Relaxed point defects in LaRhPdSi2 (I-4m2)

Each is one defect in a periodic cell, named by the atoms that it adds and removes. Nearby atoms may have rearranged, and its site needn't be the most stable one. Unless it was free, the lattice is the bulk crystal's, which may come from another functional.

One La vacancy (La9Pd10Rh10Si20), relaxed in r2SCAN:
49
Lattice="-8.3843 4.1921 0 -6.2882 -6.2882 -5.0767 -10.4803 -6.2882 5.0767" pbc="T T T"
Si -12.602 -4.173 -3.8
Si -8.359 -4.205 -3.795
Rh -10.467 -8.387 -2.552
Pd -8.373 -6.286 -2.552
Rh -14.668 -4.174 -2.553
Rh -10.483 -4.191 -2.563
Rh -6.285 -4.205 -2.552
Pd -16.764 -6.294 -2.539
Pd -12.571 -6.29 -2.547
Pd -12.586 -2.092 -2.545
Pd -8.397 -2.091 -2.541
Rh -10.495 0.016 -2.541
Si -14.693 -10.512 -1.27
Si -18.859 -6.292 -1.25
Si -14.667 -6.279 -1.264
Si -10.472 -6.289 -1.258
Si -10.488 -2.091 -1.254
Si -6.292 -2.1 -1.271
Si -10.463 2.129 -1.27
Si -14.673 -2.09 -1.24
La -20.97 -8.402 0.002
La -16.771 -8.414 0.003
La -12.602 -8.41 -0.02
La -16.765 -4.202 0
La -12.577 -4.193 0
La -8.385 -4.184 -0.001
La -12.554 0.027 0.019
La -8.383 0.029 -0.004
La -4.182 0.017 0
Si -10.481 -6.295 1.24
Si -6.29 -2.098 1.25
Si -14.698 -10.502 1.27
Si -18.864 -6.285 1.261
Si -14.661 -6.287 1.262
Si -14.684 -2.096 1.262
Si -10.48 -2.102 1.253
Si -10.452 2.118 1.274
Pd -14.671 -8.383 2.537
Rh -16.762 -6.278 2.547
Pd -18.873 -4.184 2.548
Pd -10.479 -4.204 2.549
Rh -12.578 -2.11 2.548
Rh -8.38 -2.108 2.544
Pd -14.669 -0.002 2.545
Rh -12.561 -6.286 2.55
Pd -14.675 -4.191 2.552
Rh -16.785 -2.097 2.555
Si -16.792 -4.17 3.797
Si -12.554 -4.215 3.8

One Rh vacancy (La10Pd10Rh9Si20), relaxed in r2SCAN:
49
Lattice="-8.3843 4.1921 0 -6.2882 -6.2882 -5.0767 -10.4803 -6.2882 5.0767" pbc="T T T"
La -6.283 -6.241 -5.007
Si -12.564 -4.192 -3.816
Si -8.402 -4.192 -3.831
Rh -10.523 -8.423 -2.559
Rh -14.688 -4.197 -2.565
Pd -16.782 -6.308 -2.542
Pd -12.592 -6.277 -2.528
Pd -8.405 -6.33 -2.539
Rh -10.446 -4.221 -2.522
Pd -12.553 -2.124 -2.537
Pd -8.41 -2.059 -2.536
Rh -10.508 0.04 -2.514
Si -18.867 -6.308 -1.251
Si -14.686 -6.303 -1.26
Si -10.478 -6.325 -1.274
Si -10.479 -2.092 -1.28
Si -10.477 2.138 -1.268
Si -14.661 -10.476 -1.236
Si -14.673 -2.148 -1.234
Si -6.295 -2.05 -1.239
La -8.342 -4.198 -0.066
La -12.619 -0.004 -0.072
La -20.96 -8.382 0.013
La -12.573 -8.382 0.006
La -16.77 -4.212 -0.006
La -12.562 -4.199 -0.014
La -8.399 0.017 -0.001
La -4.193 0.001 0.007
La -16.768 -8.422 0.058
Si -14.647 -10.473 1.242
Si -14.671 -2.114 1.23
Si -6.31 -2.092 1.226
Si -18.873 -6.278 1.274
Si -14.648 -6.284 1.263
Si -10.456 -6.28 1.253
Si -10.482 -2.103 1.251
Si -10.512 2.079 1.27
Pd -14.652 -8.345 2.542
Rh -16.759 -6.286 2.521
Rh -12.537 -6.244 2.55
Pd -14.683 -4.201 2.541
Pd -10.461 -4.186 2.528
Rh -16.753 -2.08 2.537
Rh -12.579 -2.105 2.532
Rh -8.386 -2.111 2.532
Pd -14.665 -0.011 2.522
Pd -18.851 -4.175 2.553
Si -16.767 -4.174 3.83
Si -12.573 -4.173 3.839

One Pd vacancy (La10Pd9Rh10Si20), relaxed in r2SCAN:
49
Lattice="-8.3843 4.1921 0 -6.2882 -6.2882 -5.0767 -10.4803 -6.2882 5.0767" pbc="T T T"
Si -12.561 -4.183 -3.812
Si -8.385 -4.18 -3.821
Rh -10.442 -8.331 -2.536
Pd -16.801 -6.256 -2.534
Pd -12.568 -6.295 -2.53
Pd -8.34 -6.254 -2.52
Rh -14.651 -4.187 -2.545
Rh -10.472 -4.177 -2.537
Rh -6.283 -4.186 -2.534
Pd -12.572 -2.078 -2.536
Pd -8.376 -2.091 -2.534
Rh -10.492 -0.004 -2.53
Si -14.558 -10.485 -1.381
Si -18.979 -6.286 -1.386
Si -14.682 -6.275 -1.255
Si -10.46 -6.259 -1.251
Si -10.475 -2.09 -1.252
Si -10.495 2.088 -1.253
Si -14.653 -2.086 -1.227
Si -6.29 -2.094 -1.235
La -20.961 -8.35 -0.057
La -12.576 -8.426 -0.059
La -16.77 -8.389 -0.024
La -16.765 -4.203 -0.001
La -12.579 -4.193 0.01
La -8.379 -0.001 0.021
La -4.206 0 0.01
La -8.345 -4.191 0.063
La -12.612 0.006 0.065
Si -14.67 -10.481 1.23
Si -18.877 -6.308 1.239
Si -14.675 -6.297 1.256
Si -10.498 -6.315 1.253
Si -10.479 -2.096 1.255
Si -10.465 2.128 1.258
Si -6.287 -2.188 1.376
Si -14.669 -2.002 1.374
Pd -14.69 -8.4 2.536
Rh -16.769 -6.291 2.528
Rh -12.589 -6.301 2.531
Pd -18.897 -4.234 2.528
Pd -14.685 -4.184 2.538
Pd -10.45 -4.223 2.536
Rh -16.803 -2.144 2.531
Rh -12.537 -2.138 2.539
Rh -8.419 -2.058 2.539
Si -16.787 -4.209 3.822
Si -12.573 -4.211 3.815
La -10.474 -6.276 5.061

One Si vacancy (La10Pd10Rh10Si19), relaxed in r2SCAN:
49
Lattice="-8.3843 4.1921 0 -6.2882 -6.2882 -5.0767 -10.4803 -6.2882 5.0767" pbc="T T T"
La -14.687 -2.11 -5.019
Si -12.58 -4.197 -3.79
Si -8.39 -4.203 -3.788
Pd -8.426 -6.305 -2.574
Rh -14.69 -4.357 -2.626
Rh -6.288 -4.044 -2.617
Pd -12.543 -2.1 -2.568
Rh -10.487 -8.421 -2.536
Pd -16.819 -6.323 -2.539
Pd -12.554 -6.32 -2.522
Rh -10.483 -4.202 -2.514
Pd -8.419 -2.075 -2.514
Rh -10.479 0.022 -2.52
Si -14.685 -6.331 -1.271
Si -10.467 -6.302 -1.251
Si -6.29 -2.068 -1.26
Si -14.694 -10.478 -1.225
Si -18.869 -6.289 -1.212
Si -10.504 -2.099 -1.249
Si -10.47 2.098 -1.239
La -8.307 -4.266 -0.055
La -16.688 -4.127 -0.052
La -12.663 -4.138 -0.054
La -12.664 -0.081 -0.052
La -20.955 -8.385 0.036
La -16.767 -8.394 0.042
La -12.574 -8.376 0.026
La -8.394 -0.004 0.026
La -4.193 -0.02 0.036
Si -10.477 -6.282 1.249
Si -14.669 -10.486 1.28
Si -18.847 -6.264 1.27
Si -14.667 -6.272 1.258
Si -10.494 -2.132 1.25
Si -6.3 -2.124 1.258
Si -10.507 2.071 1.269
Si -14.678 -2.103 1.466
Rh -16.753 -6.269 2.541
Rh -12.565 -6.288 2.537
Pd -18.844 -4.184 2.544
Pd -10.495 -4.21 2.531
Rh -8.408 -2.125 2.526
Pd -14.639 -8.366 2.555
Pd -14.661 -4.224 2.593
Rh -16.787 -2.097 2.585
Rh -12.565 -2.108 2.584
Pd -14.689 0.023 2.594
Si -16.766 -4.197 3.862
Si -12.568 -4.205 3.855
